Relaxed structures: P-42m AgIn5Se8(001) on Pnma SrSnO3(010)

2 cells of AgIn5Se8(001) on 2 of SrSnO3(010), with [100] along [001]; the film is strained by −1.6% and −1.6% in the plane and +2.0% along its normal. The learned potential PET-MAD placed the film on the substrate, for up to three pairs of terminations. DFT then relaxed up to 6 Å on each side of the interface, with the rest of the substrate held and the rest of the film rigid, and the same atoms of each slab alone.

The interface (4 Ag, 20 In, 60 O, 32 Se, 20 Sn and 20 Sr atoms), relaxed in r2SCAN+rVV10:
156
Lattice="5.7181 0 0 0 11.4378 0 0 0 56" pbc="T T F"
O 0.296 0.087 6.86
O 2.564 2.946 6.861
O 0.296 5.806 6.86
O 2.564 8.664 6.861
Sr 0.093 2.667 7.036
Sr 2.773 5.524 7.036
Sr 0.093 8.386 7.036
Sr 2.773 11.243 7.036
O 4.036 1.17 8.661
O 4.541 4.031 8.657
O 4.036 6.889 8.661
O 4.541 9.75 8.657
Sn 2.87 2.846 8.875
Sn 5.71 5.705 8.873
Sn 2.87 8.565 8.875
Sn 5.71 11.425 8.873
O 1.186 1.665 9.153
O 1.673 4.523 9.152
O 1.186 7.384 9.153
O 1.673 10.242 9.152
Sr 2.837 0.162 10.931
O 3.232 2.777 10.903
Sr 0.024 3.024 10.931
O 5.347 5.635 10.903
Sr 2.837 5.88 10.931
O 3.232 8.496 10.903
Sr 0.024 8.742 10.931
O 5.347 11.354 10.903
O 1.242 1.615 12.643
O 1.617 4.475 12.643
O 1.242 7.334 12.643
O 1.617 10.194 12.643
Sn 0 0 12.925
Sn 2.859 2.86 12.925
Sn 0 5.719 12.925
Sn 2.859 8.578 12.925
O 4.101 1.244 13.207
O 4.476 4.103 13.207
O 4.101 6.963 13.207
O 4.476 9.822 13.207
O 0.38 0.071 14.945
Sr 5.689 2.712 14.945
O 2.479 2.93 14.945
Sr 2.888 5.571 14.945
O 0.38 5.79 14.945
Sr 5.689 8.431 14.945
O 2.479 8.649 14.945
Sr 2.888 11.29 14.945
O 4.101 1.244 16.683
O 4.476 4.103 16.683
O 4.101 6.963 16.683
O 4.476 9.822 16.683
Sn 0 0 16.965
Sn 2.859 2.86 16.965
Sn 0 5.719 16.965
Sn 2.859 8.578 16.965
O 1.242 1.615 17.247
O 1.617 4.475 17.247
O 1.242 7.334 17.247
O 1.617 10.194 17.247
Sr 2.83 0.148 18.986
O 3.24 2.789 18.986
Sr 0.029 3.007 18.986
O 5.338 5.648 18.986
Sr 2.83 5.867 18.986
O 3.24 8.508 18.986
Sr 0.029 8.726 18.986
O 5.338 11.367 18.986
O 1.236 1.623 20.742
O 1.622 4.487 20.721
O 1.243 7.334 20.74
O 1.618 10.191 20.721
Sn 2.861 2.867 21
Sn 5.713 5.719 20.996
Sn 2.867 8.582 20.994
Sn 5.712 11.436 20.999
O 4.093 1.244 21.299
O 4.484 4.1 21.274
O 4.103 6.959 21.291
O 4.484 9.809 21.269
O 2.496 2.991 23.014
Sr 2.882 5.61 23.038
O 0.341 5.758 23.025
O 2.522 8.61 23.013
O 0.349 11.435 23.005
Sr 5.678 2.705 23.055
Sr 5.711 8.477 23.056
Sr 2.881 11.306 23.071
O 4.429 9.867 24.746
O 4.169 1.288 24.754
O 4.394 4.173 24.797
O 4.107 6.974 24.927
Sn 2.84 2.8 25.004
Sn 0.025 5.699 25.014
Sn 2.834 8.617 25.015
Sn 0.039 11.419 25.024
O 1.212 1.627 25.105
O 1.283 7.282 25.21
O 1.639 10.208 25.251
O 1.648 4.474 25.358
Ag 2.834 5.792 26.705
Se 2.521 2.379 27.825
Se 5.318 11.036 27.826
Se 5.33 5.383 27.865
Se 2.676 8.253 27.887
In 1.617 4.359 29.148
In 1.536 10.138 29.202
In 4.436 1.509 29.264
In 4.474 7.255 29.386
Se 0.245 2.787 30.939
Se 2.804 0.165 30.972
Se 2.784 5.866 30.969
Se 0.304 8.511 31.021
In 4.338 4.279 32.331
In 4.338 9.998 32.331
Se 0.206 0.148 33.661
Se 2.751 2.694 33.662
Se 0.206 5.867 33.661
Se 2.751 8.413 33.662
In 4.338 1.42 35.368
In 1.479 4.282 35.367
In 4.338 7.139 35.368
In 1.479 10.001 35.367
Se 5.618 3.001 36.909
Se 3.058 5.559 36.909
Se 5.618 8.72 36.909
Se 3.058 11.277 36.909
Ag 1.48 1.421 38.309
Ag 1.48 7.14 38.309
Se 3.059 3.003 39.706
Se 5.616 5.558 39.705
Se 3.059 8.722 39.706
Se 5.616 11.277 39.705
In 4.338 1.421 41.247
In 1.479 4.281 41.249
In 4.338 7.14 41.247
In 1.479 10 41.249
Se 2.763 0.138 42.955
Se 0.195 2.703 42.952
Se 2.763 5.857 42.955
Se 0.195 8.422 42.952
In 4.338 4.279 44.302
In 4.338 9.998 44.302
Se 0.165 5.883 45.628
Se 2.786 8.401 45.627
Se 0.227 0.123 45.652
Se 2.728 2.724 45.656
In 4.341 1.426 47.313
In 1.494 4.39 47.352
In 4.337 7.143 47.402
In 1.467 9.9 47.351
Se 5.469 3.158 48.877
Se 2.895 5.737 48.937
Se 0.054 8.562 48.931
Se 3.206 11.134 48.879
Ag 1.477 1.427 49.082

The strained slab of P-42m AgIn5Se8(001) alone (4 Ag, 20 In and 32 Se atoms), relaxed in r2SCAN+rVV10:
56
Lattice="5.7181 0 0 0 11.4378 0 0 0 34.56" pbc="T T F"
Ag 1.468 7.127 6.508
Se 2.889 2.813 6.657
Se 5.463 5.392 6.716
Se 3.2 8.852 6.718
Se 0.056 11.429 6.657
In 4.332 1.405 8.187
In 1.488 4.16 8.242
In 1.459 10.089 8.243
In 4.332 7.124 8.283
Se 2.726 5.822 9.938
Se 0.222 8.428 9.939
Se 2.79 0.147 9.966
Se 0.158 2.666 9.963
In 4.332 4.265 11.301
In 4.332 9.984 11.301
Se 0.2 0.134 12.631
Se 2.746 2.68 12.632
Se 0.2 5.853 12.631
Se 2.746 8.399 12.632
In 4.333 1.406 14.337
In 1.473 4.268 14.336
In 4.333 7.125 14.337
In 1.473 9.987 14.336
Se 5.613 2.987 15.879
Se 3.053 5.545 15.879
Se 5.613 8.706 15.879
Se 3.053 11.264 15.879
Ag 1.474 1.407 17.279
Ag 1.474 7.126 17.279
Se 3.054 2.989 18.675
Se 5.611 5.544 18.675
Se 3.054 8.708 18.675
Se 5.611 11.263 18.675
In 4.332 1.407 20.216
In 1.473 4.267 20.219
In 4.332 7.126 20.216
In 1.473 9.986 20.219
Se 2.758 0.124 21.924
Se 0.189 2.689 21.922
Se 2.758 5.843 21.924
Se 0.189 8.408 21.922
In 4.332 4.265 23.272
In 4.332 9.984 23.272
Se 0.222 0.109 24.622
Se 2.722 2.71 24.626
Se 0.159 5.869 24.598
Se 2.781 8.387 24.596
In 4.336 1.412 26.282
In 1.489 4.377 26.322
In 1.462 9.886 26.321
In 4.331 7.129 26.372
Se 5.464 3.145 27.847
Se 3.201 11.12 27.849
Se 2.889 5.723 27.906
Se 0.048 8.548 27.901
Ag 1.472 1.413 28.052

The interface (4 Ag, 20 In, 60 O, 32 Se, 20 Sn and 20 Sr atoms), relaxed in r2SCAN+rVV10:
156
Lattice="5.7181 0 0 0 11.4378 0 0 0 56" pbc="T T F"
O 1.213 1.623 6.578
O 1.645 4.479 6.592
O 1.213 7.342 6.578
O 1.645 10.197 6.592
Sn 2.814 2.834 6.83
Sn 0.049 5.696 6.833
Sn 2.814 8.553 6.83
Sn 0.049 11.415 6.833
O 4.166 1.301 7.032
O 4.414 4.16 7.032
O 4.166 7.02 7.032
O 4.414 9.879 7.032
O 0.363 0.06 8.829
Sr 5.685 2.729 8.755
O 2.499 2.912 8.827
Sr 2.895 5.586 8.755
O 0.363 5.779 8.829
Sr 5.685 8.448 8.755
O 2.499 8.631 8.827
Sr 2.895 11.305 8.755
O 4.093 1.233 10.549
O 4.484 4.094 10.546
O 4.093 6.952 10.549
O 4.484 9.813 10.546
Sn 5.715 0 10.84
Sn 2.863 2.859 10.841
Sn 5.715 5.719 10.84
Sn 2.863 8.578 10.841
O 1.242 1.615 11.116
O 1.617 4.475 11.116
O 1.242 7.334 11.116
O 1.617 10.194 11.116
Sr 2.83 0.148 12.854
O 3.24 2.789 12.854
Sr 0.029 3.007 12.854
O 5.338 5.648 12.854
Sr 2.83 5.867 12.854
O 3.24 8.508 12.854
Sr 0.029 8.726 12.854
O 5.338 11.367 12.854
O 1.242 1.615 14.592
O 1.617 4.475 14.592
O 1.242 7.334 14.592
O 1.617 10.194 14.592
Sn 0 0 14.875
Sn 2.859 2.86 14.875
Sn 0 5.719 14.875
Sn 2.859 8.578 14.875
O 4.101 1.244 15.157
O 4.476 4.103 15.157
O 4.101 6.963 15.157
O 4.476 9.822 15.157
O 0.38 0.071 16.895
Sr 5.689 2.712 16.895
O 2.479 2.93 16.895
Sr 2.888 5.571 16.895
O 0.38 5.79 16.895
Sr 5.689 8.431 16.895
O 2.479 8.649 16.895
Sr 2.888 11.29 16.895
O 4.101 1.244 18.633
O 4.476 4.103 18.633
O 4.101 6.963 18.633
O 4.476 9.822 18.633
Sn 0 0 18.915
Sn 2.859 2.86 18.915
Sn 0 5.719 18.915
Sn 2.859 8.578 18.915
O 1.242 1.615 19.197
O 1.617 4.475 19.197
O 1.242 7.334 19.197
O 1.617 10.194 19.197
Sr 2.836 0.153 20.916
O 3.239 2.8 20.917
Sr 0.025 3.03 20.92
O 5.349 5.675 20.95
Sr 2.832 5.875 20.924
O 3.232 8.485 20.933
Sr 0.027 8.729 20.911
O 5.353 11.324 20.927
O 1.204 1.635 22.634
O 1.646 4.503 22.674
O 1.203 7.404 22.713
O 1.68 10.226 22.717
Sn 2.86 2.833 22.933
Sn 5.708 5.721 22.991
Sn 2.882 8.578 22.967
Sn 5.709 11.422 22.957
O 4.045 1.176 23.119
O 4.514 4.052 23.196
O 4.548 9.734 23.176
O 4.019 6.907 23.263
Sr 0.066 2.657 24.84
Sr 2.784 5.377 24.832
Sr 0.1 8.422 24.818
Sr 2.76 11.403 24.848
O 0.273 0.123 24.95
O 2.551 2.861 24.937
O 0.339 5.826 24.976
O 2.553 8.8 25.032
Ag 3.111 7.991 26.919
Se 5.166 2.986 28.05
Se 2.315 0.097 28.075
Se 2.217 5.797 28.08
Se 5.333 8.904 28.086
In 1.002 1.678 29.549
In 3.879 4.527 29.571
In 0.96 7.389 29.636
In 3.849 10.313 29.639
Se 5.172 0.394 31.325
Se 2.56 2.956 31.273
Se 5.117 6.082 31.314
Se 2.579 8.651 31.299
In 0.997 4.504 32.657
In 0.997 10.223 32.657
Se 2.583 0.372 33.987
Se 5.129 2.918 33.988
Se 2.583 6.091 33.987
Se 5.129 8.637 33.988
In 0.997 1.644 35.693
In 3.856 4.506 35.692
In 0.997 7.363 35.693
In 3.856 10.225 35.692
Se 5.436 0.064 37.235
Se 2.278 3.225 37.234
Se 5.436 5.783 37.235
Se 2.278 8.944 37.234
Ag 3.857 1.645 38.635
Ag 3.857 7.364 38.635
Se 2.275 0.064 40.031
Se 5.437 3.227 40.031
Se 2.275 5.782 40.031
Se 5.437 8.946 40.031
In 0.997 1.645 41.572
In 3.856 4.505 41.575
In 0.997 7.364 41.572
In 3.856 10.224 41.575
Se 5.141 0.363 43.281
Se 2.572 2.928 43.278
Se 5.141 6.082 43.281
Se 2.572 8.647 43.278
In 0.997 4.504 44.628
In 0.997 10.223 44.628
Se 2.604 0.348 45.978
Se 5.105 2.949 45.982
Se 2.542 6.107 45.954
Se 5.164 8.625 45.953
In 1 1.65 47.638
In 3.872 4.615 47.678
In 0.996 7.367 47.727
In 3.845 10.125 47.677
Se 2.128 3.383 49.203
Se 5.584 11.358 49.205
Se 5.272 5.961 49.262
Se 2.431 8.786 49.257
Ag 3.855 1.652 49.408
